Relaxed structures: Fd-3m Si(111) on Fm-3m Tl2PtCl6(111)

3 cells of Si(111) on 1 of Tl2PtCl6(111), with [11-2] along [10-1]; the film is strained by +3.1% and +3.1% in the plane and −1.2% along its normal. The learned potential PET-MAD placed the film on the substrate, for up to three pairs of terminations. DFT then relaxed up to 6 Å on each side of the interface, with the rest of the substrate held and the rest of the film rigid, and the same atoms of each slab alone.

The interface (Cl24H3Pt4Si48Tl8), relaxed in r2SCAN+rVV10:
87
Lattice="6.8572 0 0 -3.4286 5.9385 0 0 0 60.48" pbc="T T F"
Cl 1.657 0.954 7.131
Cl 5.207 0.952 7.131
Cl 3.431 4.026 7.135
Tl 0.015 3.957 7.231
Pt -3.427 5.936 8.466
Cl -0.006 1.898 9.83
Cl -1.787 4.986 9.835
Cl 1.783 4.987 9.826
Tl 3.428 1.979 9.886
Tl 0 0 12.709
Cl 3.429 0.079 12.765
Cl 1.783 2.93 12.765
Cl 5.074 2.93 12.765
Pt 3.429 1.98 14.109
Cl 1.783 1.029 15.452
Cl 5.074 1.029 15.452
Cl 3.429 3.88 15.452
Tl 0 3.959 15.509
Tl 3.429 1.98 18.308
Cl 0 2.059 18.364
Cl -1.646 4.909 18.364
Cl 1.646 4.909 18.364
Pt 0 3.959 19.708
Tl 0 0 21.107
Cl -1.646 3.009 21.051
Cl 1.646 3.009 21.051
Cl 0 5.859 21.051
Cl 3.47 3.861 23.758
Tl -0.147 4.063 23.759
Cl 1.548 1.144 23.996
Cl 5.246 0.982 24.495
Pt 0.261 0.322 25.667
Tl 3.449 2.488 26.198
Cl -1.286 5.553 26.743
Cl 2.355 5.455 27.446
Cl 0.001 2.836 27.546
Si 3.133 1.597 29.406
Si -0.278 3.45 29.535
Si 3.044 5.521 29.535
Si -1.442 5.522 30.023
Si 5.343 1.556 30.285
Si 1.992 3.496 30.272
Si -1.486 5.478 32.457
Si 5.37 1.517 32.623
Si 1.96 3.503 32.615
Si 0.819 1.505 33.303
Si 4.245 3.515 33.314
Si 0.782 5.479 33.307
Si 0.808 1.523 35.668
Si 4.236 3.502 35.668
Si 0.808 5.482 35.668
Si 3.094 1.522 36.409
Si -0.335 3.502 36.409
Si 3.094 5.481 36.409
Si 3.093 1.523 38.765
Si -0.335 3.502 38.765
Si 3.093 5.482 38.765
Si 5.379 1.522 39.506
Si 1.951 3.502 39.506
Si -1.478 5.481 39.506
Si 5.379 1.523 41.861
Si 1.95 3.502 41.861
Si -1.478 5.482 41.861
Si 0.808 1.522 42.602
Si 4.236 3.502 42.602
Si 0.808 5.481 42.602
Si 0.808 1.523 44.958
Si 4.236 3.502 44.958
Si 0.808 5.482 44.958
Si 3.094 1.522 45.699
Si -0.335 3.502 45.699
Si 3.094 5.481 45.699
Si 3.097 1.523 48.052
Si -0.331 3.502 48.052
Si 3.097 5.482 48.052
Si 5.383 1.523 48.794
Si 1.954 3.502 48.794
Si -1.474 5.482 48.794
Si 5.384 1.532 51.147
Si 1.955 3.512 51.147
Si -1.473 5.491 51.147
Si 0.814 1.531 51.857
Si 4.243 3.511 51.857
Si 0.814 5.49 51.857
H 0.818 1.534 53.353
H 4.247 3.514 53.353
H 0.818 5.493 53.353

The strained slab of Fd-3m Si(111) alone (H3Si48), relaxed in r2SCAN+rVV10:
51
Lattice="6.8572 0 0 -3.4286 5.9385 0 0 0 38.4" pbc="T T F"
Si 3.083 1.516 7.353
Si -0.345 3.495 7.351
Si 3.083 5.474 7.352
Si 5.37 1.517 7.896
Si 1.94 3.496 7.895
Si -1.488 5.475 7.896
Si 5.377 1.512 10.281
Si 1.948 3.492 10.28
Si -1.48 5.471 10.282
Si 0.805 1.513 11.013
Si 4.234 3.492 11.013
Si 0.806 5.472 11.013
Si 0.808 1.513 13.38
Si 4.237 3.492 13.38
Si 0.808 5.472 13.38
Si 3.094 1.512 14.121
Si -0.335 3.492 14.121
Si 3.094 5.471 14.121
Si 3.094 1.513 16.477
Si -0.335 3.492 16.477
Si 3.094 5.472 16.477
Si 5.38 1.512 17.218
Si 1.951 3.492 17.218
Si -1.477 5.471 17.218
Si 5.379 1.513 19.573
Si 1.951 3.492 19.573
Si -1.478 5.472 19.573
Si 0.808 1.512 20.314
Si 4.237 3.492 20.314
Si 0.808 5.471 20.314
Si 0.808 1.513 22.67
Si 4.237 3.492 22.67
Si 0.808 5.472 22.67
Si 3.094 1.512 23.411
Si -0.335 3.492 23.411
Si 3.094 5.471 23.411
Si 3.098 1.513 25.765
Si -0.331 3.492 25.765
Si 3.098 5.472 25.765
Si 5.383 1.513 26.506
Si 1.955 3.492 26.506
Si -1.474 5.472 26.506
Si 5.384 1.522 28.859
Si 1.956 3.502 28.859
Si -1.473 5.481 28.859
Si 0.815 1.521 29.569
Si 4.243 3.501 29.569
Si 0.815 5.48 29.569
H 0.818 1.524 31.065
H 4.247 3.504 31.065
H 0.818 5.483 31.065
